Relaxed structures from a DFT study of an adlayer of CH on Si-terminated tetragonal WSi2(112)

They can include metastable forms and reference structures, such as a clean host or a free molecule. Learned potentials proposed many of the starting structures, and made any amorphous part.

A slab (CHSi60W24), relaxed in rev-vdW-DF2 with the first 48 atoms held:
86
Lattice="12.8777 0 0 -3.2607 9.6582 0 0 0 25" pbc="T T F"
Si 3.079 3.092 6
Si 9.518 3.092 6
Si -0.154 6.311 6
Si 6.285 6.311 6
Si 3.051 9.531 6
Si 9.49 9.531 6
Si 5.51 2.3 6.67
Si 11.949 2.3 6.67
Si 2.276 5.519 6.67
Si 8.715 5.519 6.67
Si -0.957 8.739 6.67
Si 5.482 8.739 6.67
W 1.479 1.485 7.322
W 7.918 1.485 7.322
W 4.685 4.705 7.322
W 11.124 4.705 7.322
W 1.451 7.924 7.322
W 7.89 7.924 7.322
Si 3.887 0.671 7.973
Si 10.326 0.671 7.973
Si 0.654 3.89 7.973
Si 7.093 3.89 7.973
Si 3.86 7.109 7.973
Si 10.299 7.109 7.973
Si 3.085 3.098 8.643
Si 9.524 3.098 8.643
Si -0.148 6.317 8.643
Si 6.29 6.317 8.643
Si 3.057 9.537 8.643
Si 9.496 9.537 8.643
W 5.493 2.283 9.294
W 11.932 2.283 9.294
W 2.26 5.503 9.294
W 8.699 5.503 9.294
W -0.973 8.722 9.294
W 5.465 8.722 9.294
Si 1.462 1.468 9.946
Si 7.901 1.468 9.946
Si 4.668 4.688 9.946
Si 11.107 4.688 9.946
Si 1.435 7.907 9.946
Si 7.874 7.907 9.946
Si 3.893 0.676 10.616
Si 10.332 0.676 10.616
Si 0.66 3.896 10.616
Si 7.099 3.896 10.616
Si 3.866 7.115 10.616
Si 10.304 7.115 10.616
W 3.072 3.089 11.276
W 9.51 3.091 11.267
W -0.152 6.305 11.287
W 6.282 6.314 11.274
W 3.045 9.526 11.266
W 9.504 9.535 11.328
Si 5.502 2.302 11.879
Si 11.938 2.304 11.888
Si 2.274 5.506 11.883
Si 8.709 5.51 11.873
Si -0.965 8.727 11.939
Si 5.477 8.731 11.882
Si 1.492 1.506 12.701
Si 11.089 4.707 12.721
Si 1.463 7.905 12.658
Si 7.866 1.465 12.752
Si 4.659 4.683 12.765
Si 7.843 7.906 12.752
W 3.926 0.696 13.177
W 10.328 0.716 13.179
W 0.676 3.927 13.186
W 7.119 3.914 13.178
W 3.884 7.143 13.185
W 10.328 7.12 13.199
Si 3.061 3.075 13.892
Si 9.464 3.112 13.873
Si -0.166 6.311 13.916
Si 6.239 6.326 13.893
Si 2.992 9.516 13.885
Si 9.339 9.635 13.9
Si 5.511 2.386 14.392
Si 11.779 2.582 14.406
Si 2.322 5.564 14.392
Si 8.619 5.657 14.371
Si 5.37 8.958 14.4
Si -0.697 8.663 14.488
C -2.489 8.581 14.956
H 10.039 8.318 15.959

A slab (C4H4Si60W24), relaxed in rev-vdW-DF2 with the first 48 atoms held:
92
Lattice="12.8777 0 0 -3.2607 9.6582 0 0 0 25" pbc="T T F"
Si 3.079 3.092 6
Si 9.518 3.092 6
Si -0.154 6.311 6
Si 6.285 6.311 6
Si 3.051 9.531 6
Si 9.49 9.531 6
Si 5.51 2.3 6.67
Si 11.949 2.3 6.67
Si 2.276 5.519 6.67
Si 8.715 5.519 6.67
Si -0.957 8.739 6.67
Si 5.482 8.739 6.67
W 1.479 1.485 7.322
W 7.918 1.485 7.322
W 4.685 4.705 7.322
W 11.124 4.705 7.322
W 1.451 7.924 7.322
W 7.89 7.924 7.322
Si 3.887 0.671 7.973
Si 10.326 0.671 7.973
Si 0.654 3.89 7.973
Si 7.093 3.89 7.973
Si 3.86 7.109 7.973
Si 10.299 7.109 7.973
Si 3.085 3.098 8.643
Si 9.524 3.098 8.643
Si -0.148 6.317 8.643
Si 6.29 6.317 8.643
Si 3.057 9.537 8.643
Si 9.496 9.537 8.643
W 5.493 2.283 9.294
W 11.932 2.283 9.294
W 2.26 5.503 9.294
W 8.699 5.503 9.294
W -0.973 8.722 9.294
W 5.465 8.722 9.294
Si 1.462 1.468 9.946
Si 7.901 1.468 9.946
Si 4.668 4.688 9.946
Si 11.107 4.688 9.946
Si 1.435 7.907 9.946
Si 7.874 7.907 9.946
Si 3.893 0.676 10.616
Si 10.332 0.676 10.616
Si 0.66 3.896 10.616
Si 7.099 3.896 10.616
Si 3.866 7.115 10.616
Si 10.304 7.115 10.616
W 3.075 3.093 11.269
W 9.522 3.097 11.324
W -0.152 6.303 11.338
W 6.286 6.318 11.28
W 3.061 9.54 11.328
W 9.498 9.526 11.313
Si 5.5 2.311 11.881
Si 11.935 2.299 11.916
Si 2.261 5.5 11.941
Si 8.716 5.512 11.886
Si 5.466 8.728 11.94
Si -0.967 8.73 11.95
Si 1.49 1.5 12.614
Si 4.665 4.721 12.619
Si 7.873 7.941 12.632
Si 7.893 1.489 12.69
Si 11.134 4.73 12.706
Si 1.456 7.913 12.671
W 3.89 0.749 13.162
W 10.327 0.698 13.196
W 0.701 3.855 13.195
W 7.075 3.955 13.181
W 3.877 7.107 13.195
W 10.307 7.122 13.216
Si 3.058 3.093 13.906
Si 9.32 3.222 13.881
Si 6.205 6.318 13.93
Si 2.882 9.612 13.914
Si 9.349 9.64 13.889
Si -0.222 6.499 14
Si 5.392 2.503 14.387
Si 8.526 5.757 14.396
Si 12.051 2.34 14.451
Si 2.488 5.409 14.508
Si 5.677 8.672 14.491
Si -0.716 8.771 14.546
C 10.309 2.193 14.989
C 0.706 5.259 14.974
C -2.506 8.606 14.967
C 3.902 8.55 14.989
H 9.962 1.951 15.997
H 0.345 4.959 15.961
H 3.537 8.283 15.985
H 10.008 8.354 15.968

A slab (C4H4Si60W24), relaxed in rev-vdW-DF2 with the first 48 atoms held:
92
Lattice="12.8777 0 0 -3.2607 9.6582 0 0 0 25" pbc="T T F"
Si 3.079 3.092 6
Si 9.518 3.092 6
Si -0.154 6.311 6
Si 6.285 6.311 6
Si 3.051 9.531 6
Si 9.49 9.531 6
Si 5.51 2.3 6.67
Si 11.949 2.3 6.67
Si 2.276 5.519 6.67
Si 8.715 5.519 6.67
Si -0.957 8.739 6.67
Si 5.482 8.739 6.67
W 1.479 1.485 7.322
W 7.918 1.485 7.322
W 4.685 4.705 7.322
W 11.124 4.705 7.322
W 1.451 7.924 7.322
W 7.89 7.924 7.322
Si 3.887 0.671 7.973
Si 10.326 0.671 7.973
Si 0.654 3.89 7.973
Si 7.093 3.89 7.973
Si 3.86 7.109 7.973
Si 10.299 7.109 7.973
Si 3.085 3.098 8.643
Si 9.524 3.098 8.643
Si -0.148 6.317 8.643
Si 6.29 6.317 8.643
Si 3.057 9.537 8.643
Si 9.496 9.537 8.643
W 5.493 2.283 9.294
W 11.932 2.283 9.294
W 2.26 5.503 9.294
W 8.699 5.503 9.294
W -0.973 8.722 9.294
W 5.465 8.722 9.294
Si 1.462 1.468 9.946
Si 7.901 1.468 9.946
Si 4.668 4.688 9.946
Si 11.107 4.688 9.946
Si 1.435 7.907 9.946
Si 7.874 7.907 9.946
Si 3.893 0.676 10.616
Si 10.332 0.676 10.616
Si 0.66 3.896 10.616
Si 7.099 3.896 10.616
Si 3.866 7.115 10.616
Si 10.304 7.115 10.616
W 3.084 3.095 11.317
W 9.523 3.095 11.317
W -0.157 6.315 11.28
W 6.282 6.315 11.28
W 3.062 9.529 11.329
W 9.501 9.529 11.329
Si 5.49 2.301 11.945
Si 11.929 2.301 11.945
Si 2.272 5.522 11.871
Si 8.711 5.522 11.871
Si -0.967 8.714 11.948
Si 5.472 8.714 11.948
Si 1.457 7.938 12.644
Si 7.895 7.938 12.645
Si 1.472 1.474 12.657
Si 7.911 1.474 12.658
Si 4.674 4.732 12.662
Si 11.113 4.732 12.662
W 3.894 0.681 13.194
W 10.332 0.681 13.194
W 0.647 3.962 13.157
W 7.086 3.962 13.158
W 3.885 7.092 13.206
W 10.323 7.092 13.206
Si 2.881 3.165 13.875
Si 9.32 3.166 13.875
Si -0.198 6.319 13.917
Si 6.242 6.319 13.917
Si 6.206 0.025 13.99
Si 12.644 0.025 13.99
Si 2.134 5.682 14.356
Si 8.573 5.682 14.356
Si -0.742 2.326 14.503
Si 5.696 2.327 14.504
Si -0.724 8.647 14.531
Si 5.715 8.647 14.531
C 3.918 2.179 14.976
C 10.356 2.179 14.976
C -2.508 8.504 14.982
C 3.931 8.504 14.981
H 3.57 1.935 15.984
H 10.008 1.936 15.984
H 3.568 8.177 15.96
H 10.006 8.177 15.96

A slab (C4H4Si60W24), relaxed in rev-vdW-DF2 with the first 48 atoms held:
92
Lattice="12.8777 0 0 -3.2607 9.6582 0 0 0 25" pbc="T T F"
Si 3.079 3.092 6
Si 9.518 3.092 6
Si -0.154 6.311 6
Si 6.285 6.311 6
Si 3.051 9.531 6
Si 9.49 9.531 6
Si 5.51 2.3 6.67
Si 11.949 2.3 6.67
Si 2.276 5.519 6.67
Si 8.715 5.519 6.67
Si -0.957 8.739 6.67
Si 5.482 8.739 6.67
W 1.479 1.485 7.322
W 7.918 1.485 7.322
W 4.685 4.705 7.322
W 11.124 4.705 7.322
W 1.451 7.924 7.322
W 7.89 7.924 7.322
Si 3.887 0.671 7.973
Si 10.326 0.671 7.973
Si 0.654 3.89 7.973
Si 7.093 3.89 7.973
Si 3.86 7.109 7.973
Si 10.299 7.109 7.973
Si 3.085 3.098 8.643
Si 9.524 3.098 8.643
Si -0.148 6.317 8.643
Si 6.29 6.317 8.643
Si 3.057 9.537 8.643
Si 9.496 9.537 8.643
W 5.493 2.283 9.294
W 11.932 2.283 9.294
W 2.26 5.503 9.294
W 8.699 5.503 9.294
W -0.973 8.722 9.294
W 5.465 8.722 9.294
Si 1.462 1.468 9.946
Si 7.901 1.468 9.946
Si 4.668 4.688 9.946
Si 11.107 4.688 9.946
Si 1.435 7.907 9.946
Si 7.874 7.907 9.946
Si 3.893 0.676 10.616
Si 10.332 0.676 10.616
Si 0.66 3.896 10.616
Si 7.099 3.896 10.616
Si 3.866 7.115 10.616
Si 10.304 7.115 10.616
W 3.082 3.096 11.289
W 9.527 3.081 11.341
W -0.146 6.317 11.32
W 6.298 6.31 11.308
W 3.039 9.543 11.325
W 9.485 9.528 11.271
Si 5.499 2.282 11.938
Si 11.944 2.273 11.939
Si 2.254 5.514 11.937
Si 8.711 5.515 11.944
Si -0.97 8.747 11.879
Si 5.481 8.744 11.879
Si 1.488 1.494 12.624
Si 4.676 4.714 12.595
Si 7.901 1.505 12.717
Si 11.139 4.689 12.667
Si 1.438 7.939 12.686
Si 7.892 7.937 12.656
W 10.371 0.646 13.197
W 3.87 0.71 13.211
W 0.688 3.882 13.198
W 7.095 3.914 13.196
W 3.863 7.135 13.166
W 10.303 7.174 13.167
Si -0.307 6.407 13.897
Si 6.129 6.4 13.871
Si 3.135 9.42 13.932
Si 9.465 9.534 13.901
Si 3.051 3.091 13.957
Si 9.412 3.237 13.993
Si 5.482 8.804 14.387
Si -1.094 8.91 14.38
Si -0.695 2.2 14.512
Si 5.396 2.533 14.492
Si 2.488 5.455 14.48
Si 8.912 5.529 14.511
C 5.295 0.758 14.983
C 10.401 2.052 14.974
C 0.709 5.35 14.973
C 7.129 5.378 14.976
H 4.973 0.397 15.964
H 10.048 1.719 15.955
H 0.35 5.097 15.974
H 6.771 5.155 15.986

A slab (C4H4Si60W24), relaxed in rev-vdW-DF2 with the first 48 atoms held:
92
Lattice="12.8777 0 0 -3.2607 9.6582 0 0 0 25" pbc="T T F"
Si 3.079 3.092 6
Si 9.518 3.092 6
Si -0.154 6.311 6
Si 6.285 6.311 6
Si 3.051 9.531 6
Si 9.49 9.531 6
Si 5.51 2.3 6.67
Si 11.949 2.3 6.67
Si 2.276 5.519 6.67
Si 8.715 5.519 6.67
Si -0.957 8.739 6.67
Si 5.482 8.739 6.67
W 1.479 1.485 7.322
W 7.918 1.485 7.322
W 4.685 4.705 7.322
W 11.124 4.705 7.322
W 1.451 7.924 7.322
W 7.89 7.924 7.322
Si 3.887 0.671 7.973
Si 10.326 0.671 7.973
Si 0.654 3.89 7.973
Si 7.093 3.89 7.973
Si 3.86 7.109 7.973
Si 10.299 7.109 7.973
Si 3.085 3.098 8.643
Si 9.524 3.098 8.643
Si -0.148 6.317 8.643
Si 6.29 6.317 8.643
Si 3.057 9.537 8.643
Si 9.496 9.537 8.643
W 5.493 2.283 9.294
W 11.932 2.283 9.294
W 2.26 5.503 9.294
W 8.699 5.503 9.294
W -0.973 8.722 9.294
W 5.465 8.722 9.294
Si 1.462 1.468 9.946
Si 7.901 1.468 9.946
Si 4.668 4.688 9.946
Si 11.107 4.688 9.946
Si 1.435 7.907 9.946
Si 7.874 7.907 9.946
Si 3.893 0.676 10.616
Si 10.332 0.676 10.616
Si 0.66 3.896 10.616
Si 7.099 3.896 10.616
Si 3.866 7.115 10.616
Si 10.304 7.115 10.616
W 3.068 3.104 11.322
W 9.517 3.095 11.32
W -0.152 6.31 11.285
W 6.283 6.312 11.281
W 3.071 9.53 11.317
W 9.498 9.532 11.328
Si 5.498 2.306 11.889
Si 11.927 2.31 11.948
Si 2.272 5.511 11.93
Si 8.713 5.514 11.885
Si -0.976 8.718 11.942
Si 5.487 8.723 11.94
Si 1.462 7.926 12.601
Si 1.479 1.479 12.662
Si 7.898 1.467 12.703
Si 4.658 4.733 12.674
Si 11.141 4.726 12.668
Si 7.903 7.935 12.651
W 3.904 0.668 13.166
W 10.335 0.686 13.196
W 0.659 3.949 13.175
W 7.072 3.955 13.166
W 3.887 7.122 13.19
W 10.336 7.084 13.207
Si 3.151 2.931 13.916
Si 9.332 3.217 13.88
Si -0.146 6.311 13.937
Si 6.233 6.324 13.912
Si 2.936 9.628 13.932
Si 12.654 0.038 13.983
Si 5.594 2.324 14.408
Si 2.19 5.717 14.449
Si 8.551 5.723 14.405
Si -0.76 2.325 14.498
Si -0.718 8.649 14.515
Si 5.69 8.661 14.504
C 10.34 2.183 14.97
C 2.086 3.953 14.978
C -2.504 8.512 14.966
C 3.916 8.514 14.996
H 9.985 1.939 15.976
H 1.826 3.613 15.986
H 3.547 8.241 15.989
H 10.025 8.204 15.956

A slab (C6H6Si60W24), relaxed in rev-vdW-DF2 with the first 48 atoms held:
96
Lattice="12.8777 0 0 -3.2607 9.6582 0 0 0 25" pbc="T T F"
Si 3.079 3.092 6
Si 9.518 3.092 6
Si -0.154 6.311 6
Si 6.285 6.311 6
Si 3.051 9.531 6
Si 9.49 9.531 6
Si 5.51 2.3 6.67
Si 11.949 2.3 6.67
Si 2.276 5.519 6.67
Si 8.715 5.519 6.67
Si -0.957 8.739 6.67
Si 5.482 8.739 6.67
W 1.479 1.485 7.322
W 7.918 1.485 7.322
W 4.685 4.705 7.322
W 11.124 4.705 7.322
W 1.451 7.924 7.322
W 7.89 7.924 7.322
Si 3.887 0.671 7.973
Si 10.326 0.671 7.973
Si 0.654 3.89 7.973
Si 7.093 3.89 7.973
Si 3.86 7.109 7.973
Si 10.299 7.109 7.973
Si 3.085 3.098 8.643
Si 9.524 3.098 8.643
Si -0.148 6.317 8.643
Si 6.29 6.317 8.643
Si 3.057 9.537 8.643
Si 9.496 9.537 8.643
W 5.493 2.283 9.294
W 11.932 2.283 9.294
W 2.26 5.503 9.294
W 8.699 5.503 9.294
W -0.973 8.722 9.294
W 5.465 8.722 9.294
Si 1.462 1.468 9.946
Si 7.901 1.468 9.946
Si 4.668 4.688 9.946
Si 11.107 4.688 9.946
Si 1.435 7.907 9.946
Si 7.874 7.907 9.946
Si 3.893 0.676 10.616
Si 10.332 0.676 10.616
Si 0.66 3.896 10.616
Si 7.099 3.896 10.616
Si 3.866 7.115 10.616
Si 10.304 7.115 10.616
W 3.086 3.097 11.31
W 9.525 3.097 11.31
W -0.147 6.316 11.31
W 6.292 6.316 11.311
W 3.059 9.536 11.31
W 9.498 9.536 11.31
Si 5.498 2.302 11.933
Si 11.937 2.302 11.933
Si 2.264 5.522 11.933
Si 8.703 5.522 11.933
Si -0.969 8.741 11.933
Si 5.47 8.741 11.933
Si 1.479 1.508 12.646
Si 7.918 1.508 12.646
Si 4.684 4.727 12.646
Si 11.123 4.727 12.646
Si 1.451 7.947 12.646
Si 7.89 7.947 12.646
W 3.895 0.694 13.188
W 10.334 0.694 13.188
W 0.661 3.913 13.188
W 7.1 3.913 13.188
W 3.867 7.133 13.188
W 10.306 7.133 13.188
Si 6.194 0.019 13.918
Si 12.632 0.019 13.918
Si 2.962 3.241 13.918
Si 9.399 3.238 13.918
Si -0.273 6.457 13.918
Si 6.165 6.457 13.918
Si -0.776 2.316 14.502
Si 5.663 2.316 14.502
Si 2.43 5.536 14.503
Si 8.869 5.535 14.502
Si -0.803 8.755 14.502
Si 5.636 8.755 14.502
C 3.906 2.118 14.989
C 10.345 2.118 14.99
C 0.673 5.337 14.99
C 7.112 5.338 14.99
C -2.56 8.557 14.989
C 3.879 8.557 14.99
H 3.544 1.867 15.989
H 9.983 1.866 15.99
H 0.31 5.085 15.99
H 6.75 5.085 15.99
H 3.517 8.305 15.99
H 9.956 8.305 15.99

A slab (C6H6Si60W24), relaxed in rev-vdW-DF2 with the first 48 atoms held:
96
Lattice="12.8777 0 0 -3.2607 9.6582 0 0 0 25" pbc="T T F"
Si 3.079 3.092 6
Si 9.518 3.092 6
Si -0.154 6.311 6
Si 6.285 6.311 6
Si 3.051 9.531 6
Si 9.49 9.531 6
Si 5.51 2.3 6.67
Si 11.949 2.3 6.67
Si 2.276 5.519 6.67
Si 8.715 5.519 6.67
Si -0.957 8.739 6.67
Si 5.482 8.739 6.67
W 1.479 1.485 7.322
W 7.918 1.485 7.322
W 4.685 4.705 7.322
W 11.124 4.705 7.322
W 1.451 7.924 7.322
W 7.89 7.924 7.322
Si 3.887 0.671 7.973
Si 10.326 0.671 7.973
Si 0.654 3.89 7.973
Si 7.093 3.89 7.973
Si 3.86 7.109 7.973
Si 10.299 7.109 7.973
Si 3.085 3.098 8.643
Si 9.524 3.098 8.643
Si -0.148 6.317 8.643
Si 6.29 6.317 8.643
Si 3.057 9.537 8.643
Si 9.496 9.537 8.643
W 5.493 2.283 9.294
W 11.932 2.283 9.294
W 2.26 5.503 9.294
W 8.699 5.503 9.294
W -0.973 8.722 9.294
W 5.465 8.722 9.294
Si 1.462 1.468 9.946
Si 7.901 1.468 9.946
Si 4.668 4.688 9.946
Si 11.107 4.688 9.946
Si 1.435 7.907 9.946
Si 7.874 7.907 9.946
Si 3.893 0.676 10.616
Si 10.332 0.676 10.616
Si 0.66 3.896 10.616
Si 7.099 3.896 10.616
Si 3.866 7.115 10.616
Si 10.304 7.115 10.616
W 3.075 3.08 11.268
W -0.152 6.322 11.348
W 6.282 6.304 11.281
W 3.063 9.528 11.335
W 9.498 9.541 11.295
W 9.509 3.111 11.385
Si 5.524 2.268 11.883
Si 2.252 5.523 11.946
Si -0.955 8.73 11.903
Si 11.937 2.278 11.998
Si 8.688 5.519 11.973
Si 5.459 8.727 11.984
Si 7.851 7.939 12.424
Si 1.484 1.544 12.523
Si 4.639 4.659 12.549
Si 11.111 4.724 12.683
Si 1.439 7.936 12.724
Si 7.956 1.5 12.754
W 10.359 0.625 13.157
W 3.899 0.72 13.197
W 0.68 3.885 13.184
W 7.04 3.91 13.213
W 3.888 7.089 13.168
W 10.27 7.208 13.188
Si 3.005 3.096 13.915
Si 6.015 6.082 13.931
Si 2.945 9.543 13.929
Si -0.416 6.33 13.968
Si 9.567 3.296 14.077
Si 9.083 9.179 14.072
Si 5.354 2.493 14.347
Si -1.31 9.408 14.426
Si 2.468 5.452 14.468
Si -0.508 2.182 14.641
Si 5.908 8.629 14.64
Si 8.602 6.274 14.778
C 10.556 2.049 14.989
C 8.434 4.433 14.987
C 0.706 5.334 15.005
C 4.073 8.548 14.994
C 0.427 0.61 15.26
C 6.92 7.086 15.275
H 8.069 4.031 15.943
H 10.179 1.76 15.978
H 0.376 5.049 16.008
H 3.669 8.237 15.965
H 6.506 6.646 16.205
H 0.244 0.286 16.299

A slab (C6H6Si60W24), relaxed in rev-vdW-DF2 with the first 48 atoms held:
96
Lattice="12.8777 0 0 -3.2607 9.6582 0 0 0 25" pbc="T T F"
Si 3.079 3.092 6
Si 9.518 3.092 6
Si -0.154 6.311 6
Si 6.285 6.311 6
Si 3.051 9.531 6
Si 9.49 9.531 6
Si 5.51 2.3 6.67
Si 11.949 2.3 6.67
Si 2.276 5.519 6.67
Si 8.715 5.519 6.67
Si -0.957 8.739 6.67
Si 5.482 8.739 6.67
W 1.479 1.485 7.322
W 7.918 1.485 7.322
W 4.685 4.705 7.322
W 11.124 4.705 7.322
W 1.451 7.924 7.322
W 7.89 7.924 7.322
Si 3.887 0.671 7.973
Si 10.326 0.671 7.973
Si 0.654 3.89 7.973
Si 7.093 3.89 7.973
Si 3.86 7.109 7.973
Si 10.299 7.109 7.973
Si 3.085 3.098 8.643
Si 9.524 3.098 8.643
Si -0.148 6.317 8.643
Si 6.29 6.317 8.643
Si 3.057 9.537 8.643
Si 9.496 9.537 8.643
W 5.493 2.283 9.294
W 11.932 2.283 9.294
W 2.26 5.503 9.294
W 8.699 5.503 9.294
W -0.973 8.722 9.294
W 5.465 8.722 9.294
Si 1.462 1.468 9.946
Si 7.901 1.468 9.946
Si 4.668 4.688 9.946
Si 11.107 4.688 9.946
Si 1.435 7.907 9.946
Si 7.874 7.907 9.946
Si 3.893 0.676 10.616
Si 10.332 0.676 10.616
Si 0.66 3.896 10.616
Si 7.099 3.896 10.616
Si 3.866 7.115 10.616
Si 10.304 7.115 10.616
W 3.084 3.099 11.288
W 9.517 3.083 11.342
W -0.142 6.315 11.319
W 6.309 6.317 11.296
W 9.48 9.519 11.266
W 3.036 9.554 11.382
Si 11.924 2.282 11.948
Si 8.718 5.522 11.935
Si -0.942 8.721 11.878
Si 5.462 8.75 11.915
Si 5.478 2.309 11.951
Si 2.266 5.499 11.975
Si 1.432 1.45 12.534
Si 4.695 4.762 12.525
Si 7.911 7.938 12.625
Si 7.89 1.536 12.733
Si 11.137 4.699 12.675
Si 1.483 7.938 12.728
W 10.361 0.639 13.201
W 3.811 0.707 13.206
W 0.666 3.875 13.173
W 7.084 3.961 13.2
W 3.893 7.096 13.155
W 10.334 7.159 13.176
Si -0.24 6.336 13.902
Si 6.165 6.435 13.864
Si 9.45 9.521 13.906
Si 2.784 2.866 13.962
Si 9.392 3.199 13.987
Si 6.187 0.181 14.088
Si 5.534 8.77 14.424
Si -1.076 8.882 14.356
Si -0.705 2.193 14.508
Si 8.94 5.525 14.485
Si 2.692 5.442 14.615
Si 5.328 3.126 14.753
C 3.799 8.512 14.95
C 10.397 2.034 14.989
C 0.871 5.357 14.988
C 7.176 5.441 14.99
C 5.17 1.335 15.052
C 3.687 3.932 15.28
H 4.767 0.931 15.99
H 10.034 1.734 15.977
H 0.469 5.067 15.966
H 6.831 5.274 16.016
H 3.525 8.246 15.975
H 3.297 3.514 16.23

A slab (C6H6Si60W24), relaxed in rev-vdW-DF2 with the first 48 atoms held:
96
Lattice="12.8777 0 0 -3.2607 9.6582 0 0 0 25" pbc="T T F"
Si 3.079 3.092 6
Si 9.518 3.092 6
Si -0.154 6.311 6
Si 6.285 6.311 6
Si 3.051 9.531 6
Si 9.49 9.531 6
Si 5.51 2.3 6.67
Si 11.949 2.3 6.67
Si 2.276 5.519 6.67
Si 8.715 5.519 6.67
Si -0.957 8.739 6.67
Si 5.482 8.739 6.67
W 1.479 1.485 7.322
W 7.918 1.485 7.322
W 4.685 4.705 7.322
W 11.124 4.705 7.322
W 1.451 7.924 7.322
W 7.89 7.924 7.322
Si 3.887 0.671 7.973
Si 10.326 0.671 7.973
Si 0.654 3.89 7.973
Si 7.093 3.89 7.973
Si 3.86 7.109 7.973
Si 10.299 7.109 7.973
Si 3.085 3.098 8.643
Si 9.524 3.098 8.643
Si -0.148 6.317 8.643
Si 6.29 6.317 8.643
Si 3.057 9.537 8.643
Si 9.496 9.537 8.643
W 5.493 2.283 9.294
W 11.932 2.283 9.294
W 2.26 5.503 9.294
W 8.699 5.503 9.294
W -0.973 8.722 9.294
W 5.465 8.722 9.294
Si 1.462 1.468 9.946
Si 7.901 1.468 9.946
Si 4.668 4.688 9.946
Si 11.107 4.688 9.946
Si 1.435 7.907 9.946
Si 7.874 7.907 9.946
Si 3.893 0.676 10.616
Si 10.332 0.676 10.616
Si 0.66 3.896 10.616
Si 7.099 3.896 10.616
Si 3.866 7.115 10.616
Si 10.304 7.115 10.616
W 3.106 3.089 11.292
W 6.266 6.309 11.259
W 3.05 9.532 11.291
W 9.491 9.541 11.283
W 9.53 3.098 11.379
W -0.159 6.318 11.391
Si 5.509 2.3 11.934
Si 2.276 5.523 11.927
Si 5.457 8.745 11.87
Si 11.955 2.275 11.957
Si 8.711 5.501 11.962
Si -0.989 8.74 11.979
Si 1.518 1.524 12.519
Si 7.825 7.897 12.54
Si 7.936 1.501 12.682
Si 4.716 4.696 12.661
Si 1.437 7.969 12.699
Si 11.169 4.729 12.753
W 10.341 0.634 13.206
W 3.894 0.704 13.178
W 0.743 3.845 13.161
W 7.068 3.924 13.176
W 3.891 7.145 13.178
W 10.225 7.169 13.175
Si 3.046 3.211 13.913
Si 6.236 6.277 13.901
Si 3.002 9.485 13.925
Si 9.729 3.127 14.049
Si 9.221 9.281 13.966
Si -0.262 6.468 14.057
Si 5.531 8.712 14.338
Si 5.776 2.14 14.474
Si 2.448 5.531 14.454
Si 8.543 5.781 14.506
Si -0.234 2.194 14.711
Si -1.098 9.365 14.674
C 10.838 2.031 15.006
C 4.004 2.065 14.988
C 8.419 4.002 14.976
C 0.715 5.249 14.969
C -1.265 7.598 15.053
C 0.608 0.606 15.28
H 10.431 1.694 15.967
H 3.626 1.872 15.997
H 8.18 3.628 15.977
H 0.427 5.016 15.999
H -1.58 7.203 16.026
H 0.214 0.191 16.229

A slab (C8H8Si60W24), relaxed in rev-vdW-DF2 with the first 48 atoms held:
100
Lattice="12.8777 0 0 -3.2607 9.6582 0 0 0 25" pbc="T T F"
Si 3.079 3.092 6
Si 9.518 3.092 6
Si -0.154 6.311 6
Si 6.285 6.311 6
Si 3.051 9.531 6
Si 9.49 9.531 6
Si 5.51 2.3 6.67
Si 11.949 2.3 6.67
Si 2.276 5.519 6.67
Si 8.715 5.519 6.67
Si -0.957 8.739 6.67
Si 5.482 8.739 6.67
W 1.479 1.485 7.322
W 7.918 1.485 7.322
W 4.685 4.705 7.322
W 11.124 4.705 7.322
W 1.451 7.924 7.322
W 7.89 7.924 7.322
Si 3.887 0.671 7.973
Si 10.326 0.671 7.973
Si 0.654 3.89 7.973
Si 7.093 3.89 7.973
Si 3.86 7.109 7.973
Si 10.299 7.109 7.973
Si 3.085 3.098 8.643
Si 9.524 3.098 8.643
Si -0.148 6.317 8.643
Si 6.29 6.317 8.643
Si 3.057 9.537 8.643
Si 9.496 9.537 8.643
W 5.493 2.283 9.294
W 11.932 2.283 9.294
W 2.26 5.503 9.294
W 8.699 5.503 9.294
W -0.973 8.722 9.294
W 5.465 8.722 9.294
Si 1.462 1.468 9.946
Si 7.901 1.468 9.946
Si 4.668 4.688 9.946
Si 11.107 4.688 9.946
Si 1.435 7.907 9.946
Si 7.874 7.907 9.946
Si 3.893 0.676 10.616
Si 10.332 0.676 10.616
Si 0.66 3.896 10.616
Si 7.099 3.896 10.616
Si 3.866 7.115 10.616
Si 10.304 7.115 10.616
W 3.101 3.084 11.284
W 6.274 6.304 11.283
W 3.059 9.521 11.335
W 9.5 9.548 11.275
W 9.512 3.107 11.376
W -0.165 6.334 11.392
Si 5.53 2.268 11.925
Si 2.253 5.523 11.918
Si 11.939 2.284 11.978
Si 8.7 5.518 11.963
Si 5.466 8.715 11.982
Si -0.982 8.756 11.978
Si 7.863 7.935 12.437
Si 1.502 1.535 12.512
Si 4.671 4.653 12.54
Si 7.974 1.475 12.692
Si 11.154 4.75 12.744
Si 1.429 7.967 12.731
W 10.362 0.634 13.169
W 3.912 0.714 13.213
W 0.701 3.859 13.153
W 7.084 3.903 13.198
W 3.891 7.066 13.188
W 10.211 7.192 13.166
Si 2.936 3.179 13.866
Si 6.032 6.056 13.926
Si 2.997 9.537 13.945
Si 9.172 9.262 13.985
Si 9.658 3.322 14.076
Si -0.328 6.523 14.084
Si 5.66 2.3 14.431
Si 2.33 5.553 14.425
Si -0.45 2.177 14.627
Si 8.565 6.206 14.741
Si 5.971 8.622 14.67
Si -1.144 9.449 14.702
C 10.617 2.057 14.996
C 3.938 2.199 15.011
C 8.45 4.372 15.001
C 0.611 5.255 14.963
C 4.136 8.521 14.995
C -1.285 7.682 15.09
C 0.509 0.649 15.265
C 6.927 7.048 15.288
H 10.236 1.782 15.987
H 3.593 2.031 16.035
H 8.103 3.956 15.956
H 0.342 4.984 15.989
H 3.723 8.217 15.966
H -1.615 7.286 16.059
H 0.148 0.262 16.239
H 6.491 6.607 16.207
